Relaxed structures from a DFT study of F on O's site in amorphous In-Ga-Zn oxide (In:Ga:Zn = 2:1:3)

They can include metastable forms and reference structures, such as a clean host or a free molecule. Learned potentials proposed many of the starting structures, and made any amorphous part.

A periodic cell (FGa12In24O89Zn36, charge +1), relaxed in r2SCAN:
162
Lattice="12.5641 0 0 0 12.5641 0 0 0 12.5641" pbc="T T T"
Zn 5.38 7.103 0.001
O 2.035 9.934 0.016
In 8.124 4.811 0.115
O 2.694 1.976 0.222
O 8.605 10.149 0.232
O 0.857 6.92 0.439
Zn 4.185 9.735 0.594
O 4.02 11.864 0.721
O 0.641 0.266 0.849
Ga 0.837 2.113 0.829
O 5.766 2.291 0.808
O 3.324 4.655 0.801
O 10.067 5.38 0.783
In 0.302 8.885 0.776
F 8.565 2.761 0.852
Zn 2.617 6.455 0.91
O 11.462 2.421 1.14
O 3.985 7.828 1.089
Zn 2.014 11.56 1.101
In 5.304 4.284 1.598
Ga 11.628 12.258 1.563
O 7.038 8.117 1.708
O 11.606 10.394 1.676
O 9.815 0.195 1.796
Zn 8.853 11.111 1.933
O 6.948 11.727 1.913
Zn 6.528 1.104 2.05
O 7.49 4.61 2.229
Ga 10.547 6.104 2.386
O 11.351 7.805 2.36
Zn 6.619 9.813 2.553
O 1.189 2.664 2.687
Zn 2.509 4.116 2.723
O 1.478 8.771 2.688
O 4.661 9.895 2.733
Zn 4.233 11.888 2.662
Zn 11.813 3.346 2.818
O 12.017 5.234 3.043
O 2.494 6.076 2.954
O 2.286 11.798 3.049
O 5.292 6.013 3.114
In 7.269 6.619 3.145
In 3.932 7.654 3.236
Ga 10.928 9.42 3.159
O 4.302 3.458 3.33
In 0.661 6.916 3.291
O 11.857 0.283 3.447
O 7.758 1.776 3.402
O 9.17 9.87 3.415
Zn 9.929 1.205 3.479
Ga 8.293 3.56 3.552
O 5.279 0.536 3.724
O 9.265 6.162 3.701
O 10.114 3.133 3.887
In 1.172 0.825 4.104
In 1.618 10.092 4.266
Ga 4.445 2.005 4.477
In 7.328 0.049 4.571
O 11.927 10.068 4.579
O 6.804 10.561 4.586
Zn 4.848 10.226 4.685
Zn 5.455 4.583 4.76
O 7.116 7.9 4.84
O 3.393 8.862 4.95
O 9.393 0.058 4.984
O 7.488 4.443 4.963
Ga 8.336 9.332 5.067
Zn 11.194 11.84 5.091
O 2.795 1.598 5.215
O 0.192 7.457 5.244
O 1.55 5.004 5.465
Ga 9.527 6.485 5.522
O 9.877 8.262 5.545
O 1.4 11.649 5.603
O 0.045 2.297 5.757
O 5.365 2.819 5.801
Zn 10.895 3.251 5.763
O 4.833 6.005 5.876
Zn 1.773 3.144 6.038
Ga 0.08 5.858 6.097
Zn 11.663 8.79 6.103
O 10.861 5.3 6.205
O 4.424 11.137 6.364
Zn 3.108 5.641 6.486
Zn 3.052 0.04 6.612
O 7.211 0.242 6.652
In 6.331 7.106 6.693
O 8.333 10.078 6.799
O 8.262 6.273 6.892
Zn 9.352 0.614 6.99
O 9.531 2.658 7.002
In 8.052 4.147 6.957
O 11.309 12.389 6.959
Zn 6.093 1.691 7.18
In 3.613 9.262 7.174
In 6.452 10.909 7.192
O 1.542 9.32 7.302
Zn 12.387 1.464 7.537
O 2.798 3.942 7.545
O 5.639 8.88 7.515
In 0.403 11.163 7.552
O 1.604 0.386 7.857
O 0.308 6.331 7.906
O 3.117 7.124 7.914
O 11.468 9.484 7.881
O 4.465 0.864 7.975
O 6.999 2.97 8.334
Ga 1.384 7.76 8.287
In 9.391 9.317 8.413
O 12.143 3.756 8.618
In 3.778 2.579 8.796
Zn 1.374 4.37 8.847
In 11.041 5.526 8.813
O 6.172 5.942 8.755
O 9.197 0.714 9.019
O 9.056 4.765 8.985
O 10.094 7.414 9.227
O 3.817 10.117 9.237
O 6.374 11.307 9.292
O 12.145 1.124 9.474
In 9.014 2.708 9.455
In 8.072 6.634 9.482
O 7.64 8.65 9.476
Zn 4.57 12.166 9.505
In 4.097 6.142 9.559
Zn 6.327 4.185 9.723
O 0.377 10.989 9.722
Zn 1.433 0.605 9.797
Zn 11.938 9.264 9.84
O 2.051 2.552 9.919
In 5.707 9.28 9.934
O 9.691 10.767 9.917
Zn 8.075 12.013 9.936
Zn 10.956 12.303 9.925
O 1.136 8.248 10.041
O 4.452 4.076 10.119
O 2.173 5.475 10.306
Zn 12.223 2.807 10.369
In 2.16 10.199 10.51
O 2.883 12.25 10.701
O 4.756 7.611 10.795
O 5.05 1.213 10.864
O 11.582 5.717 10.894
O 10.331 2.894 11.118
O 7.492 3.355 11.052
Zn 0.769 6.558 11.12
Zn 10.378 7.161 11.399
In 2.7 3.751 11.58
O 8.434 6.798 11.628
O 7.759 0.452 11.736
Ga 6.541 1.896 11.741
O 11.368 8.836 11.699
Zn 10.23 10.443 11.856
O 5.875 9.81 12.037
O 10.914 12.256 11.981
Ga 3.725 0.673 12.072
O 0.585 3.48 12.053
Zn 11.36 4.267 12.385
In 9.859 1.392 12.538
Zn 7.781 8.447 12.512
Zn 6.969 11.339 12.492
O 6.114 5.374 12.56

A periodic cell (FGa12In24O89Zn36, charge +1), relaxed in HSE06:
162
Lattice="12.5641 0 0 0 12.5641 0 0 0 12.5641" pbc="T T T"
O 6.138 5.393 0.047
Zn 7.908 8.401 0.008
O 2.026 9.95 0.012
In 8.12 4.788 0.131
Zn 5.41 7.138 0.057
O 2.66 1.969 0.212
O 8.61 10.145 0.209
O 0.864 6.958 0.434
Zn 4.152 9.741 0.62
O 3.985 11.905 0.729
O 0.583 0.262 0.849
Ga 0.818 2.114 0.836
O 5.772 2.291 0.814
F 8.555 2.71 0.821
O 3.324 4.653 0.798
O 10.044 5.331 0.808
In 0.292 8.908 0.768
Zn 2.613 6.459 0.923
O 3.979 7.826 1.133
Zn 2 11.595 1.083
O 11.47 2.432 1.162
In 5.301 4.275 1.596
O 7.023 8.097 1.694
O 11.602 10.395 1.703
Ga 11.674 12.247 1.729
O 9.872 0.181 1.796
Zn 8.88 11.107 1.905
O 6.982 11.72 1.919
Zn 6.543 1.098 2.05
O 7.488 4.581 2.244
O 11.325 7.795 2.346
Ga 10.539 6.089 2.384
Zn 6.606 9.816 2.543
O 1.19 2.651 2.694
Zn 2.515 4.11 2.713
O 1.425 8.787 2.686
O 4.657 9.922 2.734
Zn 4.205 11.896 2.664
Zn 11.823 3.353 2.834
O 12.021 5.245 3.031
O 2.471 6.079 2.96
O 2.254 11.806 3.047
O 5.297 6.005 3.123
In 7.265 6.602 3.135
Ga 10.919 9.393 3.172
O 4.305 3.455 3.321
In 0.644 6.929 3.277
In 3.929 7.616 3.259
O 7.772 1.753 3.415
O 9.164 9.858 3.398
O 11.868 0.296 3.526
Zn 9.892 1.199 3.494
Ga 8.294 3.546 3.569
O 5.282 0.532 3.711
O 9.252 6.156 3.688
O 10.117 3.124 3.885
In 1.19 0.825 4.143
In 1.611 10.091 4.254
Ga 4.455 2.002 4.46
In 7.312 0.026 4.574
O 11.915 10.062 4.58
O 6.804 10.547 4.58
Zn 4.854 10.195 4.692
Zn 5.474 4.567 4.776
O 7.12 7.879 4.822
O 3.387 8.846 4.927
O 9.374 0.04 4.989
O 7.506 4.424 4.98
Ga 8.33 9.315 5.05
Zn 11.167 11.814 5.124
O 2.814 1.594 5.214
O 0.189 7.454 5.225
O 1.561 5.01 5.507
Ga 9.526 6.478 5.506
O 9.88 8.251 5.511
O 1.407 11.629 5.597
O 0.065 2.3 5.757
O 5.387 2.796 5.775
Zn 10.913 3.267 5.757
O 4.848 5.986 5.893
Zn 1.792 3.147 6.05
Ga 0.088 5.872 6.101
Zn 11.656 8.777 6.102
O 10.872 5.308 6.175
O 4.429 11.116 6.37
Zn 3.128 5.63 6.527
Zn 3.08 0.038 6.616
O 7.188 0.217 6.641
In 6.343 7.095 6.682
O 8.324 10.04 6.787
O 8.264 6.265 6.876
Zn 9.332 0.644 6.976
O 9.546 2.668 6.981
In 8.083 4.15 6.964
O 11.311 12.363 6.981
Zn 6.096 1.69 7.18
In 3.624 9.252 7.182
In 6.457 10.88 7.193
O 1.565 9.309 7.296
Zn 12.408 1.428 7.505
O 5.638 8.863 7.465
In 0.428 11.149 7.538
O 2.811 3.918 7.569
O 1.619 0.372 7.839
O 0.284 6.375 7.899
O 11.472 9.482 7.882
O 4.47 0.884 7.99
O 3.124 7.111 7.95
O 7.016 2.981 8.319
Ga 1.395 7.764 8.296
In 9.384 9.308 8.402
O 12.157 3.81 8.637
In 3.76 2.564 8.841
In 11.046 5.544 8.826
O 6.179 5.942 8.77
Zn 1.395 4.375 8.863
O 9.147 0.758 9.002
O 9.066 4.773 8.986
O 10.067 7.412 9.21
O 3.836 10.075 9.245
O 6.363 11.291 9.275
O 12.146 1.137 9.429
O 7.619 8.636 9.45
In 8.995 2.735 9.488
In 8.06 6.633 9.493
Zn 4.585 12.17 9.508
In 4.112 6.148 9.595
Zn 6.311 4.172 9.703
O 0.459 11 9.689
Zn 1.412 0.563 9.781
Zn 11.97 9.329 9.834
Zn 10.856 12.388 9.833
O 2.039 2.542 9.941
O 9.657 10.777 9.853
Zn 8.05 12.032 9.937
O 1.145 8.264 10.04
In 5.716 9.278 9.971
O 4.441 4.08 10.123
Zn 12.225 2.803 10.349
O 2.185 5.481 10.327
In 2.196 10.192 10.511
O 2.902 12.245 10.687
O 4.802 7.591 10.824
O 5.029 1.251 10.863
O 11.588 5.759 10.894
O 10.338 2.911 11.115
O 7.476 3.361 11.055
Zn 0.783 6.583 11.118
Zn 10.394 7.219 11.332
In 2.673 3.752 11.591
O 8.469 6.784 11.626
O 7.702 0.426 11.718
Ga 6.538 1.891 11.746
O 11.369 8.894 11.681
Zn 10.213 10.505 11.798
O 10.847 12.311 11.831
O 5.797 9.855 12.038
Ga 3.714 0.687 12.058
O 0.569 3.48 12.056
Zn 11.359 4.303 12.354
Zn 6.945 11.325 12.503
In 9.943 1.411 12.562

A periodic cell (Ga12In24O90Zn36), relaxed in r2SCAN:
162
Lattice="12.5641 0 0 0 12.5641 0 0 0 12.5641" pbc="T T T"
In 9.897 1.438 0.005
O 2.074 9.926 0.035
In 8.122 4.573 0.09
O 6.145 5.298 0.062
O 2.619 1.966 0.163
Zn 5.45 7.074 0.169
O 8.53 10.099 0.188
O 0.895 6.947 0.448
O 8.183 2.407 0.55
O 4.032 11.959 0.646
O 5.552 2.094 0.712
In 0.27 8.917 0.734
Zn 4.11 9.629 0.733
O 0.58 0.202 0.803
Ga 0.791 2.063 0.797
O 3.276 4.643 0.804
O 10.031 5.226 0.792
Zn 2.648 6.48 0.99
Zn 2.085 11.63 1.06
O 11.452 2.364 1.173
O 4.056 7.735 1.352
In 5.261 4.102 1.528
O 7.012 8.017 1.63
Zn 7.032 1.277 1.748
O 11.52 10.369 1.658
Ga 11.648 12.226 1.688
O 9.841 0.147 1.814
Zn 8.851 11.07 1.866
O 6.999 11.815 1.979
O 7.541 4.468 2.216
Ga 10.544 6.024 2.34
O 11.28 7.75 2.295
Zn 4.414 12.063 2.501
O 1.337 8.794 2.633
Zn 6.617 9.721 2.55
O 4.716 10.075 2.643
O 1.167 2.596 2.666
Zn 2.475 4.046 2.692
Zn 11.822 3.307 2.829
O 12.042 5.199 2.988
O 2.449 5.993 3.024
In 7.306 6.491 3.037
O 2.334 11.829 3.011
O 5.362 5.779 3.072
Ga 10.875 9.347 3.144
In 0.626 6.922 3.227
O 4.241 3.328 3.259
O 9.099 9.783 3.335
O 11.869 0.259 3.501
Zn 9.915 1.16 3.515
O 7.764 1.773 3.461
In 4.016 7.314 3.543
Ga 8.334 3.542 3.605
O 9.28 6.046 3.672
O 10.148 3.084 3.916
O 5.202 0.387 3.971
In 1.209 0.796 4.101
In 1.628 10.104 4.171
In 7.275 12.517 4.442
Ga 4.431 1.957 4.479
O 11.892 10.029 4.537
Zn 4.741 10.342 4.568
O 6.768 10.456 4.582
Zn 5.449 4.535 4.718
O 7.109 7.788 4.724
O 3.384 8.847 4.871
O 7.487 4.441 4.975
Ga 8.299 9.254 5.01
O 9.355 12.521 4.952
Zn 11.168 11.772 5.1
O 2.782 1.58 5.246
O 0.169 7.416 5.194
O 9.895 8.225 5.419
O 1.55 4.948 5.54
Ga 9.528 6.454 5.479
O 4.693 6.15 5.622
O 1.392 11.601 5.567
O 0.065 2.267 5.76
O 5.308 2.873 5.774
Zn 10.935 3.227 5.789
Zn 1.801 3.095 6.102
Ga 0.084 5.843 6.089
Zn 11.664 8.761 6.078
O 10.856 5.278 6.19
O 4.378 11.077 6.339
Zn 3.129 5.576 6.541
Zn 3.067 0.014 6.601
O 7.178 0.183 6.561
In 6.304 7.053 6.601
O 8.305 9.957 6.761
Zn 9.277 0.578 6.923
In 8.097 4.146 6.94
O 8.258 6.291 6.853
O 9.539 2.616 6.978
O 11.287 12.332 6.957
Zn 6.079 1.658 7.073
In 3.613 9.207 7.127
In 6.426 10.839 7.106
O 1.54 9.269 7.262
O 5.633 8.811 7.436
Zn 12.389 1.392 7.495
In 0.418 11.117 7.52
O 2.876 3.893 7.587
O 1.602 0.342 7.83
O 4.466 0.849 7.916
O 0.27 6.366 7.886
O 3.113 7.078 7.93
O 11.461 9.448 7.866
O 6.977 2.945 8.222
Ga 1.383 7.75 8.303
In 9.359 9.264 8.396
O 12.155 3.774 8.596
O 6.117 5.927 8.638
Zn 1.404 4.317 8.833
In 11.04 5.523 8.792
In 3.823 2.504 8.908
O 9.052 4.747 8.918
O 9.12 0.688 8.959
O 10.034 7.379 9.19
O 3.808 9.99 9.219
O 6.32 11.224 9.205
O 12.133 1.099 9.421
In 8.987 2.687 9.419
In 8.011 6.584 9.467
O 7.604 8.608 9.527
Zn 4.613 12.176 9.479
Zn 6.252 4.146 9.576
In 4.08 6.151 9.612
O 0.461 10.992 9.695
Zn 1.421 0.545 9.778
Zn 11.959 9.335 9.829
O 9.656 10.738 9.844
Zn 10.821 12.368 9.826
O 2.017 2.535 9.909
Zn 8.005 11.951 9.888
O 1.136 8.26 10.049
In 5.674 9.242 9.993
O 4.421 4.113 10.147
Zn 12.21 2.775 10.319
O 2.131 5.475 10.297
In 2.221 10.211 10.53
O 5.031 1.365 10.709
O 2.957 12.271 10.661
O 7.438 3.365 10.867
O 11.582 5.773 10.871
O 4.834 7.513 10.905
O 10.331 2.931 11.065
Zn 0.775 6.589 11.129
Zn 10.351 7.215 11.292
O 7.511 0.235 11.592
In 2.63 3.77 11.579
O 8.457 6.695 11.598
Ga 6.624 1.885 11.716
O 11.333 8.886 11.659
Zn 10.148 10.497 11.805
O 10.786 12.31 11.829
Ga 3.827 0.794 12.038
O 0.524 3.458 12.035
O 5.707 9.786 12.081
Zn 11.358 4.321 12.291
Zn 7.892 8.336 12.484
Zn 6.798 11.276 12.547

A periodic cell (FGa12In24O89Zn36, charge -1), relaxed in r2SCAN:
162
Lattice="12.5641 0 0 0 12.5641 0 0 0 12.5641" pbc="T T T"
Zn 7.68 8.557 0.029
In 9.812 1.461 0.072
O 2.746 2.103 0.246
O 3.861 5.022 0.232
In 7.928 4.992 0.195
O 8.616 10.242 0.257
O 0.871 6.945 0.404
Zn 4.231 9.721 0.505
In 0.346 8.934 0.726
O 4.027 11.897 0.703
O 10.036 5.269 0.754
Zn 2.618 6.389 0.828
O 0.702 0.319 0.889
Ga 0.876 2.182 0.887
O 5.713 2.236 0.867
O 4.013 7.816 0.87
F 8.526 2.756 1.121
Zn 2.043 11.563 1.092
O 11.501 2.406 1.175
Ga 11.644 12.286 1.524
In 5.213 4.232 1.695
O 11.672 10.413 1.699
O 9.835 0.217 1.85
O 7.141 8.3 1.84
Zn 8.848 11.151 1.952
O 6.943 11.799 1.972
Zn 6.648 1.226 2.153
Ga 10.496 6.095 2.3
O 11.325 7.811 2.291
O 1.568 8.767 2.636
Zn 6.613 9.912 2.637
Zn 4.274 11.951 2.626
O 4.63 9.924 2.672
O 1.143 2.67 2.799
O 2.424 6.043 2.795
Zn 11.747 3.344 2.852
O 5.146 6.174 2.925
O 11.968 5.248 3.031
In 7.159 6.624 3.021
In 3.827 7.786 3.033
O 2.315 11.789 3.05
O 6.891 4.313 3.074
Ga 10.918 9.412 3.141
In 0.609 6.945 3.157
O 4.099 3.493 3.393
Zn 2.256 4.202 3.378
O 11.873 0.225 3.475
O 9.139 6.018 3.503
O 9.211 9.978 3.472
Zn 9.975 1.146 3.569
O 7.841 1.715 3.587
O 5.282 0.566 3.749
Ga 8.346 3.502 3.867
O 10.174 3.055 4.016
In 1.19 0.795 4.098
In 1.599 10.08 4.263
Ga 4.454 2.037 4.502
O 11.945 10.002 4.578
Zn 4.798 10.247 4.643
O 6.777 10.517 4.639
In 7.347 12.554 4.646
Zn 5.652 4.559 4.675
O 7.152 7.788 4.819
O 3.366 8.881 4.892
Ga 8.388 9.193 5.028
O 9.418 0.032 5.101
Zn 11.194 11.773 5.122
O 0.299 7.417 5.17
O 9.915 8.042 5.243
O 2.811 1.589 5.259
O 1.586 4.89 5.292
O 8.097 4.592 5.352
Ga 9.343 6.249 5.423
O 1.381 11.651 5.59
O 5.576 2.812 5.705
O 4.955 5.909 5.795
O 12.557 2.284 5.851
Zn 10.811 3.241 5.952
Ga 0.078 5.794 5.954
Zn 11.582 8.633 6.026
Zn 1.715 3.057 6.123
O 10.881 5.262 6.131
Zn 3.191 5.588 6.321
O 4.427 11.139 6.333
Zn 3.06 0.006 6.615
O 7.221 0.206 6.723
In 6.398 7.092 6.713
O 8.355 9.929 6.759
O 11.309 12.336 7
Zn 9.363 0.632 7.078
O 8.404 6.495 7.071
In 3.605 9.262 7.114
Zn 6.175 1.737 7.221
O 1.537 9.302 7.237
In 6.482 10.845 7.165
O 9.49 2.69 7.261
In 7.999 4.358 7.366
O 2.768 3.968 7.487
O 5.613 8.874 7.474
In 0.384 11.097 7.53
Zn 12.374 1.387 7.573
O 3.097 7.084 7.713
O 0.316 6.267 7.782
O 11.432 9.398 7.782
O 1.615 0.333 7.866
O 4.49 0.886 7.935
Ga 1.38 7.71 8.174
In 9.348 9.2 8.429
O 6.946 2.968 8.511
O 6.174 5.885 8.534
In 3.728 2.567 8.732
O 12.083 3.803 8.673
Zn 1.312 4.439 8.769
In 11 5.594 8.844
O 9.209 0.658 9.106
O 9.026 4.83 9.234
O 3.788 10.216 9.153
In 4.136 6.093 9.326
O 6.374 11.294 9.267
O 10.139 7.464 9.365
O 12.15 1.106 9.502
O 7.564 8.622 9.471
Zn 4.576 12.198 9.493
In 9.022 2.671 9.551
O 0.347 10.945 9.687
Zn 1.428 0.578 9.8
In 7.909 6.634 9.828
Zn 11.895 9.203 9.763
O 2.009 2.551 9.883
O 1.128 8.23 9.924
In 5.644 9.294 9.896
O 9.708 10.699 9.916
O 4.399 4.046 10
Zn 6.306 4.179 9.997
Zn 8.075 11.941 9.975
Zn 10.938 12.295 9.972
O 2.177 5.501 10.18
Zn 12.272 2.806 10.38
In 2.152 10.18 10.448
O 4.446 7.705 10.548
O 2.868 12.27 10.728
O 5.053 1.201 10.883
O 11.637 5.757 10.905
Zn 0.828 6.588 11.067
O 10.398 2.846 11.157
O 7.569 3.218 11.188
O 6.464 5.751 11.268
In 2.718 3.804 11.485
Zn 10.477 7.227 11.462
O 11.465 8.923 11.694
O 7.769 0.416 11.784
Ga 6.538 1.832 11.811
O 8.622 7.066 11.847
Zn 10.238 10.45 11.868
O 5.903 9.828 11.988
O 10.906 12.295 12.048
Ga 3.709 0.727 12.088
O 0.633 3.542 12.097
Zn 5.07 6.762 12.17
Zn 11.358 4.287 12.338
O 2.061 9.965 12.528
Zn 6.948 11.361 12.549

A periodic cell (FGa12In24O89Zn36, charge -1), relaxed in HSE06:
162
Lattice="12.5641 0 0 0 12.5641 0 0 0 12.5641" pbc="T T T"
Zn 6.943 11.335 0.004
In 9.933 1.438 0.081
Zn 7.689 8.546 0.051
O 2.71 2.09 0.231
O 3.853 5.006 0.248
In 7.861 5.073 0.179
O 8.629 10.224 0.25
O 0.885 6.974 0.403
Zn 4.239 9.702 0.527
In 0.346 8.944 0.726
O 4.022 11.914 0.687
O 9.977 5.199 0.791
O 0.664 0.307 0.905
Ga 0.862 2.181 0.893
O 5.691 2.2 0.857
Zn 2.619 6.387 0.854
O 4.019 7.802 0.905
F 8.425 2.447 1.075
Zn 2.052 11.584 1.068
O 11.511 2.398 1.21
In 5.288 4.221 1.655
O 11.694 10.397 1.744
Ga 11.718 12.261 1.727
O 9.918 0.169 1.864
O 7.142 8.282 1.857
Zn 8.891 11.122 1.94
O 6.998 11.791 1.99
Zn 6.77 1.238 2.088
Ga 10.481 6.075 2.292
O 11.316 7.794 2.288
O 1.543 8.767 2.642
Zn 4.285 11.962 2.603
O 4.639 9.933 2.673
Zn 6.623 9.903 2.653
O 1.156 2.659 2.808
O 2.414 6.056 2.814
Zn 11.76 3.347 2.877
O 11.972 5.252 2.997
O 5.154 6.171 2.965
In 7.161 6.62 3.046
O 2.312 11.794 3.037
O 6.902 4.314 3.115
In 3.835 7.771 3.051
In 0.597 6.946 3.157
Ga 10.921 9.372 3.171
O 4.124 3.491 3.351
Zn 2.28 4.2 3.364
O 9.143 6.071 3.51
O 9.219 9.952 3.479
O 11.905 0.236 3.566
Zn 9.937 1.137 3.583
O 7.847 1.705 3.622
O 5.288 0.544 3.755
Ga 8.332 3.489 3.917
O 10.168 3.043 4.01
In 1.236 0.793 4.12
In 1.605 10.084 4.246
Ga 4.483 2.037 4.466
Zn 5.565 4.586 4.623
O 11.949 9.996 4.59
O 6.779 10.506 4.643
In 7.317 12.54 4.639
Zn 4.803 10.238 4.651
O 7.159 7.783 4.833
O 3.363 8.882 4.875
Ga 8.392 9.183 5.041
O 9.397 0.011 5.105
O 2.839 1.604 5.243
O 0.296 7.409 5.162
Zn 11.17 11.749 5.156
O 1.594 4.894 5.308
O 9.921 8.048 5.28
O 8.171 4.598 5.37
Ga 9.354 6.254 5.431
O 1.412 11.64 5.578
O 5.584 2.825 5.668
O 4.939 5.915 5.808
O 0.004 2.303 5.861
Zn 10.817 3.261 5.944
Ga 0.093 5.802 5.97
Zn 11.6 8.63 6.046
Zn 1.732 3.061 6.121
O 10.9 5.272 6.116
O 4.429 11.127 6.342
Zn 3.187 5.587 6.362
Zn 3.091 0.021 6.614
O 7.184 0.199 6.702
In 6.39 7.078 6.711
O 8.351 9.926 6.765
O 11.321 12.306 7.017
Zn 9.329 0.658 7.06
O 8.389 6.485 7.072
In 3.61 9.258 7.117
Zn 6.159 1.757 7.197
O 1.553 9.3 7.231
In 6.481 10.83 7.163
O 9.508 2.693 7.258
In 8.035 4.354 7.364
O 5.608 8.865 7.438
Zn 12.384 1.365 7.545
O 2.759 3.956 7.511
In 0.423 11.101 7.516
O 3.09 7.085 7.744
O 1.631 0.341 7.844
O 0.304 6.298 7.789
O 11.447 9.39 7.81
O 4.485 0.922 7.942
Ga 1.379 7.726 8.188
In 9.347 9.195 8.422
O 6.95 2.992 8.478
O 6.148 5.907 8.525
O 12.089 3.855 8.704
In 3.702 2.565 8.772
Zn 1.32 4.464 8.786
In 10.995 5.605 8.873
O 9.154 0.689 9.08
O 9.024 4.826 9.234
O 3.8 10.192 9.155
O 6.353 11.276 9.245
In 4.14 6.105 9.347
O 10.075 7.441 9.344
O 12.149 1.118 9.463
O 7.546 8.62 9.454
Zn 4.588 12.213 9.489
In 8.996 2.684 9.577
O 0.441 10.972 9.656
Zn 1.41 0.539 9.784
In 7.896 6.64 9.797
Zn 11.934 9.295 9.773
O 1.995 2.545 9.912
O 1.132 8.252 9.929
In 5.644 9.286 9.903
O 9.687 10.702 9.861
Zn 10.854 12.368 9.897
O 4.38 4.062 10
Zn 6.291 4.182 9.972
Zn 8.046 11.947 9.965
O 2.177 5.51 10.208
Zn 12.277 2.8 10.368
In 2.193 10.174 10.456
O 4.429 7.716 10.56
O 2.883 12.268 10.719
O 5.029 1.245 10.863
O 11.62 5.809 10.921
Zn 0.826 6.614 11.071
O 10.401 2.85 11.154
O 7.542 3.216 11.169
O 6.453 5.785 11.205
Zn 10.456 7.297 11.414
In 2.696 3.808 11.499
O 7.686 0.356 11.728
O 11.468 8.969 11.684
Ga 6.539 1.821 11.804
O 8.616 7.058 11.836
Zn 10.22 10.499 11.823
O 10.859 12.321 11.903
O 5.897 9.805 11.993
Ga 3.712 0.745 12.071
O 0.611 3.548 12.112
Zn 5.046 6.745 12.167
Zn 11.33 4.325 12.308
O 2.059 9.968 12.525

A periodic cell (Ga12In24O90Zn36), relaxed in r2SCAN:
162
Lattice="12.5641 0 0 0 12.5641 0 0 0 12.5641" pbc="T T T"
O 6.133 5.283 0.047
In 8.123 4.607 0.078
O 2.155 9.905 0.065
O 2.657 1.975 0.153
Zn 5.434 7.044 0.186
O 8.576 10.111 0.247
O 8.332 2.511 0.546
O 0.909 6.955 0.451
O 4.067 11.95 0.594
O 5.642 2.131 0.708
In 0.317 8.945 0.725
Zn 4.246 9.616 0.743
Ga 0.863 1.977 0.835
O 3.271 4.659 0.807
O 10.046 5.21 0.773
O 0.767 0.101 0.961
Zn 2.66 6.502 1.009
O 11.531 2.086 1.25
Zn 2.255 11.508 1.306
O 4.076 7.743 1.395
In 5.251 4.092 1.518
O 11.541 10.374 1.626
Ga 11.649 12.268 1.603
Zn 7.23 1.458 1.713
O 6.995 7.933 1.677
O 9.805 0.108 1.823
O 7.047 12.059 1.841
Zn 8.752 11.06 1.963
Zn 5.122 12.122 2.137
O 7.548 4.443 2.218
Ga 10.532 6 2.332
O 11.249 7.723 2.291
O 1.284 8.771 2.645
O 4.856 10.154 2.595
O 1.204 2.56 2.69
Zn 2.474 4.036 2.696
Zn 11.849 3.25 2.791
O 12.037 5.149 2.938
O 2.435 5.978 3.033
Zn 6.508 9.315 3.022
O 5.335 5.742 3.088
In 7.304 6.405 3.061
Ga 10.875 9.357 3.076
O 4.23 3.275 3.224
In 0.594 6.885 3.19
O 2.435 11.625 3.246
O 9.107 9.76 3.352
O 11.876 0.204 3.496
Zn 9.967 1.139 3.498
O 7.741 1.821 3.52
Ga 8.367 3.562 3.632
In 3.989 7.289 3.596
O 9.29 5.997 3.693
O 5.172 0.29 3.94
O 10.173 3.073 3.903
In 1.217 0.697 4.091
In 1.453 9.963 4.303
Zn 4.19 10.891 4.29
Ga 4.408 1.887 4.422
In 7.298 0.005 4.472
O 7.063 7.88 4.638
O 11.807 9.988 4.555
Zn 5.418 4.491 4.71
O 6.852 10.519 4.658
O 3.325 8.878 4.825
O 7.465 4.463 4.973
O 9.375 12.554 4.966
Ga 8.363 9.311 5.064
Zn 11.183 11.78 5.125
O 2.763 1.539 5.227
O 0.156 7.419 5.172
O 1.553 4.941 5.55
Ga 9.537 6.427 5.492
O 9.861 8.197 5.483
O 4.686 6.142 5.619
O 1.256 11.569 5.615
O 5.29 2.815 5.712
O 0.045 2.264 5.789
Zn 10.928 3.225 5.789
Zn 1.789 3.071 6.083
Ga 0.097 5.854 6.092
Zn 11.623 8.73 6.111
O 10.868 5.281 6.208
O 4.294 11.128 6.25
Zn 3.022 0.044 6.644
O 7.171 0.211 6.58
Zn 3.133 5.554 6.563
In 6.29 7.079 6.576
O 8.219 6.296 6.822
O 8.326 9.988 6.813
Zn 9.278 0.592 6.935
In 8.066 4.155 6.945
O 9.519 2.642 6.979
In 3.603 9.232 7.013
In 6.383 10.834 6.96
O 11.248 12.326 6.996
Zn 6.046 1.669 7.074
O 1.529 9.262 7.231
O 5.607 8.833 7.392
Zn 12.352 1.388 7.51
O 2.865 3.863 7.586
In 0.385 11.114 7.558
O 1.565 0.36 7.848
O 4.434 0.868 7.914
O 0.271 6.388 7.884
O 3.128 7.074 7.921
O 11.454 9.445 7.896
O 6.941 2.963 8.216
Ga 1.412 7.756 8.295
In 9.349 9.294 8.451
O 12.143 3.793 8.628
O 6.103 5.951 8.65
Zn 1.397 4.326 8.821
In 11.033 5.547 8.793
In 3.797 2.498 8.946
O 9.037 4.768 8.919
O 9.139 0.712 8.969
O 6.307 11.222 9.116
O 10.013 7.39 9.206
O 3.796 10.011 9.186
O 12.103 1.094 9.445
In 8.995 2.708 9.428
Zn 4.579 12.125 9.401
In 7.994 6.595 9.497
O 7.582 8.611 9.51
Zn 6.234 4.163 9.577
In 4.071 6.169 9.63
O 0.468 10.983 9.722
Zn 1.38 0.528 9.789
Zn 11.974 9.315 9.841
Zn 7.963 11.976 9.8
O 1.979 2.542 9.938
In 5.662 9.253 9.946
O 9.636 10.765 9.915
Zn 10.816 12.352 9.866
O 1.168 8.268 10.043
O 4.404 4.123 10.158
Zn 12.239 2.772 10.336
O 2.114 5.479 10.295
In 2.238 10.198 10.559
O 2.937 12.261 10.614
O 5.002 1.354 10.693
O 7.427 3.363 10.857
O 11.58 5.827 10.866
O 4.8 7.548 10.926
O 10.362 2.946 11.065
Zn 0.781 6.619 11.132
Zn 10.315 7.246 11.322
O 7.57 0.301 11.528
In 2.595 3.791 11.597
O 8.425 6.747 11.629
Ga 6.579 1.885 11.66
O 11.362 8.882 11.662
Zn 10.194 10.495 11.878
O 10.922 12.291 11.923
Ga 3.763 0.747 11.974
O 0.5 3.428 12.113
O 5.858 9.757 12.059
Zn 11.378 4.383 12.23
In 9.932 1.422 12.541
Zn 7.749 8.418 12.508
Zn 6.945 11.293 12.476
